Relaxed structures: F-43m ZnSe(110) on Fm-3m Na2Te(110)

3 cells of ZnSe(110) on 2 of Na2Te(110), with [1-1-2] along [001]; the film is strained by +4.5% and +4.5% in the plane and −2.6% along its normal. The learned potential PET-MAD placed the film on the substrate, for up to three pairs of terminations. DFT then relaxed up to 6 Å on each side of the interface, with the rest of the substrate held and the rest of the film rigid, and the same atoms of each slab alone.

The interface (32 Na, 30 Se, 16 Te and 30 Zn atoms), relaxed in r2SCAN+rVV10:
108
Lattice="0 7.2235 0 -10.2155 0 0 0 0 51.2" pbc="T T F"
Na -10.206 1.986 6.827
Na -5.098 1.986 6.827
Te -7.651 3.611 6.764
Te -2.543 3.611 6.764
Na -10.206 5.235 6.831
Na -5.099 5.235 6.831
Te -5.109 0.002 9.205
Te -0.001 0.002 9.205
Na -7.66 1.823 9.272
Na -2.553 1.823 9.272
Na -7.663 5.4 9.269
Na -2.555 5.4 9.269
Na -5.108 1.806 11.813
Na 0 1.806 11.813
Te -7.662 3.612 11.813
Te -2.554 3.612 11.813
Na -5.108 5.418 11.813
Na 0 5.418 11.813
Te -5.108 0 14.367
Te 0 0 14.367
Na -7.662 1.806 14.367
Na -2.554 1.806 14.367
Na -7.662 5.418 14.367
Na -2.554 5.418 14.367
Na -5.108 1.806 16.921
Na 0 1.806 16.921
Te -7.662 3.612 16.921
Te -2.554 3.612 16.921
Na -5.108 5.418 16.921
Na 0 5.418 16.921
Te -5.108 0 19.474
Te 0 0 19.474
Na -7.662 1.806 19.474
Na -2.554 1.806 19.474
Na -7.662 5.418 19.474
Na -2.554 5.418 19.474
Na -5.13 5.168 21.79
Na -5.08 1.74 22.001
Na -0.028 1.883 22.011
Te -7.713 3.618 21.973
Te -2.546 3.573 22.124
Na -10.161 5.499 22.068
Na -7.509 1.614 24.18
Te -5.354 6.787 24.203
Na -2.426 5.564 24.493
Te -10.162 0.336 24.647
Na -2.81 1.574 24.909
Na -8.012 5.182 24.914
Se -10.139 4.065 26.796
Zn -5.653 6.977 26.843
Zn -9.342 1.668 26.877
Se -6.828 1.947 26.892
Se -3.17 6.637 27.081
Zn -2.124 4.545 27.606
Zn -9.226 5.36 28.732
Se -6.712 5.505 28.659
Zn -5.955 3.136 28.794
Se -10.086 0.507 28.893
Se -3.365 2.938 28.864
Zn -2.325 0.631 28.981
Se -10.11 4.184 30.743
Zn -5.88 6.656 30.714
Zn -9.205 1.831 30.771
Se -6.704 1.822 30.758
Zn -2.423 4.243 30.798
Se -3.346 6.584 30.825
Se -10.123 0.59 32.701
Zn -2.432 0.631 32.701
Zn -5.837 3.039 32.701
Se -3.312 2.998 32.701
Zn -9.242 5.447 32.701
Se -6.717 5.405 32.701
Zn -9.242 1.835 34.645
Se -6.717 1.794 34.645
Se -10.123 4.201 34.645
Zn -2.432 4.243 34.645
Se -3.312 6.609 34.645
Zn -5.837 6.651 34.645
Se -10.123 0.59 36.59
Zn -2.432 0.631 36.59
Zn -5.837 3.039 36.59
Se -3.312 2.998 36.59
Zn -9.242 5.447 36.59
Se -6.717 5.405 36.59
Zn -9.242 1.835 38.534
Se -6.717 1.794 38.534
Se -10.123 4.201 38.534
Zn -2.432 4.243 38.534
Se -3.312 6.609 38.534
Zn -5.837 6.651 38.534
Se -10.111 0.602 40.486
Zn -2.423 0.638 40.458
Zn -5.828 3.046 40.458
Se -3.301 3.01 40.486
Se -6.706 5.417 40.486
Zn -9.233 5.453 40.458
Se -6.713 1.796 42.429
Se -10.118 4.204 42.429
Se -3.308 6.612 42.429
Zn -9.234 1.843 42.478
Zn -2.423 4.251 42.478
Zn -5.829 6.659 42.478
Zn -2.182 0.983 43.859
Zn -5.587 3.39 43.859
Zn -8.992 5.798 43.859
Se -10.068 0.664 44.445
Se -3.258 3.072 44.445
Se -6.663 5.48 44.445

The strained slab of F-43m ZnSe(110) alone (30 Se and 30 Zn atoms), relaxed in r2SCAN+rVV10:
60
Lattice="0 7.2235 0 -10.2155 0 0 0 0 30.72" pbc="T T F"
Se -6.663 1.859 6.533
Se -10.069 4.266 6.535
Se -3.259 6.675 6.534
Zn -8.992 2.179 7.121
Zn -2.182 4.587 7.12
Zn -5.586 6.995 7.12
Zn -2.422 0.631 8.5
Zn -5.827 3.04 8.499
Zn -9.232 5.447 8.5
Se -10.118 0.583 8.552
Se -3.308 2.99 8.551
Se -6.713 5.399 8.551
Zn -9.232 1.835 10.52
Se -6.705 1.799 10.491
Se -10.111 4.207 10.492
Zn -2.422 4.242 10.519
Se -3.3 6.614 10.492
Zn -5.827 6.651 10.52
Se -10.122 0.582 12.443
Zn -2.431 0.623 12.443
Zn -5.836 3.031 12.443
Se -3.312 2.989 12.443
Zn -9.241 5.439 12.443
Se -6.717 5.397 12.443
Zn -9.241 1.827 14.387
Se -6.717 1.785 14.387
Se -10.122 4.193 14.387
Zn -2.431 4.235 14.387
Zn -5.836 6.643 14.387
Se -3.312 6.601 14.387
Se -10.122 0.582 16.331
Zn -2.431 0.623 16.331
Zn -5.836 3.031 16.331
Se -3.312 2.989 16.331
Zn -9.241 5.439 16.331
Se -6.717 5.397 16.331
Zn -9.241 1.827 18.276
Se -6.717 1.785 18.276
Se -10.122 4.193 18.276
Zn -2.431 4.235 18.276
Zn -5.836 6.643 18.276
Se -3.312 6.601 18.276
Se -10.111 0.594 20.228
Zn -2.423 0.629 20.2
Zn -5.828 3.037 20.2
Se -3.301 3.001 20.228
Zn -9.233 5.445 20.2
Se -6.706 5.409 20.228
Zn -9.233 1.835 22.22
Se -6.713 1.788 22.171
Se -10.118 4.196 22.171
Zn -2.423 4.243 22.22
Se -3.308 6.604 22.171
Zn -5.828 6.651 22.22
Zn -2.181 0.974 23.601
Zn -5.586 3.382 23.601
Zn -8.992 5.79 23.601
Se -10.068 0.656 24.187
Se -3.258 3.064 24.187
Se -6.663 5.472 24.187
